Relaxed structures: C2/c LaNbO4(010) on P63mc ZnO(11-20)

1 cell of LaNbO4(010) on 1 of ZnO(11-20), with [001] along [0001]; the film is strained by +4.4% and −3.0% in the plane and +0.5% along its normal. The learned potential PET-MAD placed the film on the substrate, for up to three pairs of terminations. DFT then relaxed up to 6 Å on each side of the interface, with the rest of the substrate held and the rest of the film rigid, and the same atoms of each slab alone.

The interface (8 La, 8 Nb, 60 O and 28 Zn atoms), relaxed in r2SCAN+rVV10:
104
Lattice="5.2019 0 0 0 5.5981 0 0 0 57.6" pbc="T T F"
O 3.242 0.98 6.693
O 0.642 4.628 6.696
Zn 5.065 0.711 6.939
Zn 2.465 4.895 6.941
O 0.631 1.843 8.315
Zn 2.601 1.911 8.264
Zn 0 3.692 8.262
O 3.232 3.761 8.314
O 3.218 0.95 9.911
Zn 5.193 0.916 9.945
O 0.618 4.651 9.912
Zn 2.592 4.683 9.946
O 0.627 1.866 11.534
Zn 2.603 1.866 11.534
Zn 0.002 3.732 11.534
O 3.228 3.732 11.534
Zn 0.002 0.933 13.15
O 3.228 0.933 13.15
O 0.627 4.665 13.15
Zn 2.603 4.665 13.15
O 0.627 1.866 14.766
Zn 2.603 1.866 14.766
Zn 0.002 3.732 14.766
O 3.228 3.732 14.766
Zn 0.002 0.933 16.382
O 3.228 0.933 16.382
O 0.627 4.665 16.382
Zn 2.603 4.665 16.382
O 0.627 1.866 17.998
Zn 2.603 1.866 17.998
Zn 0.002 3.732 17.998
O 3.228 3.732 17.998
Zn 0.002 0.933 19.614
O 3.228 0.933 19.614
O 0.627 4.665 19.614
Zn 2.603 4.665 19.614
O 0.627 1.866 21.23
Zn 2.603 1.866 21.23
Zn 0.002 3.732 21.23
O 3.228 3.732 21.23
Zn 0 0.927 22.834
O 3.23 0.921 22.832
O 0.637 4.668 22.829
Zn 2.611 4.653 22.866
O 0.621 1.867 24.441
Zn 2.592 1.859 24.434
Zn 5.197 3.723 24.415
O 3.224 3.726 24.5
O 3.22 0.903 26.024
O 0.653 4.684 26.003
Zn 5.187 0.933 26.059
Zn 2.623 4.632 26.171
Zn 5.137 3.747 27.502
Zn 2.558 1.854 27.603
O 0.603 1.861 27.653
O 3.219 3.685 27.822
O 3.244 0.603 28.992
O 0.822 4.208 29.177
Nb 2.437 4.745 29.9
La 5.136 1.802 29.97
O 3.303 3.27 30.694
O 1.507 0.276 31.138
O 4.136 0.339 31.684
O 0.73 3.178 31.867
Nb 5.184 4.702 32.668
La 2.557 1.873 32.836
O 3.847 3.887 33.683
O 1.19 5.549 33.797
O 3.912 1.069 34.744
O 1.224 2.719 34.745
La 2.565 4.694 35.639
Nb 5.168 1.896 35.836
O 0.937 0.555 36.742
O 4.192 3.232 36.742
O 3.535 0.553 37.501
O 1.591 3.232 37.497
Nb 2.564 1.893 38.405
La 5.166 4.694 38.601
O 1.31 1.065 39.498
O 3.82 2.721 39.495
O 1.312 3.868 40.506
O 3.825 5.518 40.506
La 5.166 1.895 41.4
Nb 2.567 4.695 41.598
O 1.591 0.433 42.504
O 3.538 3.354 42.504
O 4.192 0.433 43.259
O 0.934 3.352 43.262
Nb 5.165 4.692 44.167
La 2.565 1.895 44.363
O 3.911 3.864 45.259
O 1.219 5.52 45.257
O 3.917 1.066 46.276
O 1.213 2.722 46.271
La 2.564 4.697 47.151
Nb 5.166 1.899 47.374
O 0.972 0.535 48.227
O 4.142 3.251 48.226
O 3.652 0.555 49.036
O 1.458 3.219 49.018
Nb 2.551 1.89 49.886
La 5.158 4.688 50.063
O 1.472 0.85 50.929
O 3.622 2.942 50.927

The strained slab of C2/c LaNbO4(010) alone (8 La, 8 Nb and 32 O atoms), relaxed in r2SCAN+rVV10:
48
Lattice="5.2019 0 0 0 5.5981 0 0 0 35.84" pbc="T T F"
O 3.64 0.131 6.98
O 1.511 3.656 6.979
La 5.18 1.891 7.825
Nb 2.577 4.69 8.036
O 1.467 0.43 8.887
O 3.688 3.349 8.88
O 4.147 0.426 9.681
O 1.013 3.356 9.68
Nb 5.184 4.693 10.548
La 2.583 1.893 10.765
O 3.945 3.852 11.648
O 1.221 5.531 11.649
O 3.929 1.067 12.663
O 1.24 2.716 12.664
La 2.582 4.692 13.558
Nb 5.184 1.894 13.755
O 0.954 0.553 14.661
O 4.209 3.23 14.661
O 3.552 0.551 15.42
O 1.607 3.23 15.416
Nb 2.58 1.891 16.324
La 5.183 4.692 16.52
O 1.326 1.063 17.416
O 3.837 2.719 17.415
O 1.328 3.866 18.425
O 3.841 5.516 18.425
La 5.183 1.893 19.319
Nb 2.583 4.693 19.517
O 1.608 0.431 20.423
O 3.554 3.352 20.423
O 4.208 0.431 21.178
O 0.951 3.35 21.181
Nb 5.181 4.69 22.086
La 2.582 1.893 22.282
O 3.927 3.862 23.178
O 1.236 5.518 23.176
O 3.934 1.064 24.195
O 1.229 2.72 24.19
La 2.581 4.696 25.07
Nb 5.182 1.897 25.293
O 0.988 0.533 26.146
O 4.159 3.249 26.145
O 1.475 3.217 26.937
O 3.668 0.553 26.955
Nb 2.568 1.888 27.805
La 5.175 4.686 27.982
O 1.488 0.848 28.848
O 3.638 2.941 28.846
